Relaxed surfaces of Y12Cu5In (Immm)

Miller indices refer to the conventional cell with roughly a = 9.3 Å, b = 9.6 Å, c = 9.9 Å. A slab's termination, or an adsorbate's site, needn't be the most stable one. Unless it was free, the lattice is the bulk crystal's, which may come from another functional.

A (100) slab (15 Cu, 3 In and 36 Y atoms), relaxed in PBEsol:
54
Lattice="9.5536 0 0 0 10.0025 0 0 0 28.7238" pbc="T T F"
Y 0 3.171 7.885
Y 0 6.832 7.885
Y 1.941 0 8.047
Y 7.613 0 8.047
In 4.777 0 9.65
Cu 0 1.221 9.642
Y 2.996 2.89 9.611
Y 6.557 2.89 9.611
Y 2.996 7.113 9.611
Y 6.557 7.113 9.611
Cu 0 8.782 9.642
Cu 1.259 5.001 9.657
Cu 8.294 5.001 9.657
Cu 4.777 5.001 10.406
Y 0 3.202 11.513
Y 0 6.801 11.513
Y 1.756 0 11.65
Y 7.797 0 11.65
Y 4.777 1.829 12.432
Y 4.777 8.173 12.432
Y 2.956 5.001 12.463
Y 6.598 5.001 12.463
Cu 0 0 14.362
Cu 3.513 0 14.362
Cu 6.041 0 14.362
Y 1.844 2.177 14.362
Y 7.709 2.177 14.362
Cu 4.777 3.76 14.362
In 0 5.001 14.362
Cu 4.777 6.242 14.362
Y 1.844 7.826 14.362
Y 7.709 7.826 14.362
Y 4.777 1.829 16.292
Y 2.956 5.001 16.261
Y 6.598 5.001 16.261
Y 4.777 8.173 16.292
Y 1.756 0 17.074
Y 7.797 0 17.074
Y 0 3.202 17.211
Y 0 6.801 17.211
Cu 4.777 5.001 18.318
In 4.777 0 19.074
Cu 0 1.221 19.082
Y 2.996 2.89 19.112
Y 6.557 2.89 19.112
Cu 1.259 5.001 19.067
Cu 8.294 5.001 19.067
Y 2.996 7.113 19.112
Y 6.557 7.113 19.112
Cu 0 8.782 19.082
Y 1.941 0 20.677
Y 7.613 0 20.677
Y 0 3.171 20.839
Y 0 6.832 20.839

A (101) slab (20 Cu, 4 In and 48 Y atoms), relaxed in PBEsol:
72
Lattice="8.3459 0 0 2.5901 15.668 0 0 0 28.9557" pbc="T T F"
In 5.549 1.973 7.955
Y 8.016 0.197 8.549
Cu 7.418 6.511 8.532
Cu 4.59 14.244 8.528
Y 5.075 8.127 8.572
Y 8.204 3.744 9.296
Y 7.424 14.464 9.277
Y 2.793 1.713 9.438
Y 4.796 4.647 9.44
Y 1.876 6.557 9.378
Y 8.236 9.523 9.437
Y 5.499 11.622 9.364
Y 10.343 12.459 9.431
Cu 0.483 1.427 11.002
Y 5.883 1.718 10.981
Cu 4.269 6.945 10.996
Cu 5.93 9.248 10.99
Y 2.999 9.56 10.992
Cu 7.94 11.978 11.004
Cu 9.792 14.682 11.003
Cu 2.372 4.141 11.051
Y 7.179 6.625 11.161
Y 4.346 14.463 11.158
Y 8.298 3.675 12.696
Y 2.001 6.612 12.711
Y 5.445 11.495 12.698
Y 7.496 14.426 12.68
Y 8.316 9.592 12.946
Y 10.29 12.388 12.943
Y 2.844 1.748 12.953
Y 4.792 4.564 12.96
Y 7.944 0.283 13.536
Y 5.05 8.125 13.537
Cu 5.701 1.85 13.691
Cu 2.823 9.685 13.685
In 7.685 6.273 14.486
In 4.839 14.112 14.47
Cu 4.233 2.867 15.265
Cu 9.701 10.7 15.27
Y 1.99 4.434 15.419
Y 7.474 12.26 15.418
Y 5.142 0.152 15.996
Y 7.09 2.969 16.003
Y 2.234 7.997 16.013
Y 4.208 10.793 16.009
Y 10.523 13.773 16.244
Y 1.636 1.042 16.26
Y 5.028 5.959 16.275
Y 7.079 8.89 16.258
Y 8.178 5.922 17.797
Y 5.345 13.76 17.795
Cu 7.562 0.576 17.905
Y 4.051 2.999 17.975
Cu 1.105 3.29 17.953
Cu 2.732 5.703 17.952
Cu 4.584 8.407 17.952
Y 9.525 10.825 17.964
Cu 6.594 11.136 17.966
Cu 8.255 13.44 17.96
Y 5.138 0.069 19.516
Y 7.141 3.004 19.518
Y 2.181 7.926 19.525
Y 4.288 10.862 19.518
Y 7.025 8.763 19.591
Y 2.302 13.828 19.578
Y 1.73 0.973 19.66
Y 5.1 5.92 19.679
Y 1.918 4.52 20.406
Cu 7.934 6.141 20.428
Y 7.449 12.258 20.383
Cu 5.106 13.874 20.424
In 4.385 2.744 21.001

A (110) slab (20 Cu, 4 In and 48 Y atoms), relaxed in PBEsol:
72
Lattice="10.0025 0 0 0 13.3629 0 0 0 28.6596" pbc="T T F"
In 0 0.524 8.004
Y 0 3.647 8.422
Cu 5.001 12.841 8.352
Y 5.001 10.052 8.483
Y 2.904 1.514 8.841
Y 7.099 1.514 8.841
Y 2.052 8.141 9.072
Y 7.95 8.141 9.072
Y 1.835 11.644 9.506
Y 8.167 11.644 9.506
Y 3.223 4.921 9.676
Y 6.78 4.921 9.676
Cu 5.001 2.729 10.145
Cu 0 9.4 10.182
Cu 1.246 3.596 10.943
Cu 8.756 3.596 10.943
Cu 3.727 10.178 10.911
Cu 6.276 10.178 10.911
Y 0 6.134 10.975
Y 5.001 12.827 10.953
Y 0 0.934 11.096
Y 5.001 7.571 11.261
Cu 0 11.231 11.789
Cu 5.001 4.607 11.934
Y 3.231 2.28 12.287
Y 6.772 2.28 12.287
Y 1.77 8.946 12.374
Y 8.232 8.946 12.374
Y 2.15 12.34 13.023
Y 7.852 12.34 13.023
Y 2.725 5.656 13.086
Y 7.278 5.656 13.086
Y 0 3.343 13.586
Y 5.001 10.1 13.56
Cu 5.001 6.947 14.247
In 5.001 0.28 14.285
Cu 0 0.329 14.412
In 0 6.996 14.375
Y 5.001 3.933 15.073
Y 0 10.539 15.1
Y 2.276 1.62 15.573
Y 7.726 1.62 15.573
Y 2.851 8.299 15.637
Y 7.151 8.299 15.637
Y 3.231 11.693 16.286
Y 6.772 11.693 16.286
Y 1.77 4.996 16.373
Y 8.232 4.996 16.373
Cu 0 2.669 16.725
Cu 5.001 9.408 16.87
Y 0 13.068 17.399
Y 5.001 6.342 17.564
Y 5.001 1.142 17.685
Cu 3.755 3.68 17.717
Cu 6.248 3.68 17.717
Y 0 7.812 17.707
Cu 1.275 10.461 17.748
Cu 8.728 10.461 17.748
Cu 0 4.547 18.515
Cu 5.001 11.239 18.478
Y 1.779 2.355 18.984
Y 8.224 2.355 18.984
Y 3.166 8.995 19.154
Y 6.836 8.995 19.154
Y 2.949 12.498 19.587
Y 7.053 12.498 19.587
Y 2.098 5.763 19.818
Y 7.905 5.763 19.818
Y 5.001 3.629 20.237
Y 0 10.587 20.177
Cu 0 7.799 20.307
In 5.001 6.752 20.655

A (011) slab (10 Cu, 2 In and 24 Y atoms), relaxed in PBEsol with the first 14 atoms held:
36
Lattice="8.3459 0 0 -3.116 7.7424 0 0 0 28.5594" pbc="T T F"
Cu 7.36 0.666 11.937
Y 1.866 1.201 12.352
Y 4.812 5.562 12.352
Y -1.158 3.009 13.327
Y 2.006 7.693 13.327
Cu 4.312 2.725 13.581
Y 2.024 4.27 14.001
In -0.645 6.073 14.559
Y 8.148 0.134 15.117
Cu 5.86 1.679 15.536
Y 2.984 1.395 15.791
Y 5.05 4.453 15.791
Y -0.04 3.203 16.766
Y 2.244 6.584 16.766
In 5.447 1.958 8.018
Y 2.796 3.749 8.233
Y 2.817 0.325 8.883
Y 5.98 5.008 8.883
Cu 0.586 5.242 8.924
Y -0.096 2.506 9.84
Y 2.869 6.896 9.84
Cu -2.541 7.354 10.354
Y 4.738 2.437 10.866
Cu 2.228 4.133 10.972
Y -0.101 5.706 11.427
Cu 2.854 3.71 17.279
Y -1.206 6.452 17.699
Cu 7.894 0.305 18.061
Y 5.406 1.986 18.224
Cu 1.27 4.78 18.766
Y 1.848 1.874 19.255
Y 4.182 5.328 19.255
Y -0.923 4.087 20.18
Cu -1.837 6.878 20.243
Y 1.094 7.072 20.18
Y 7.421 0.625 20.779
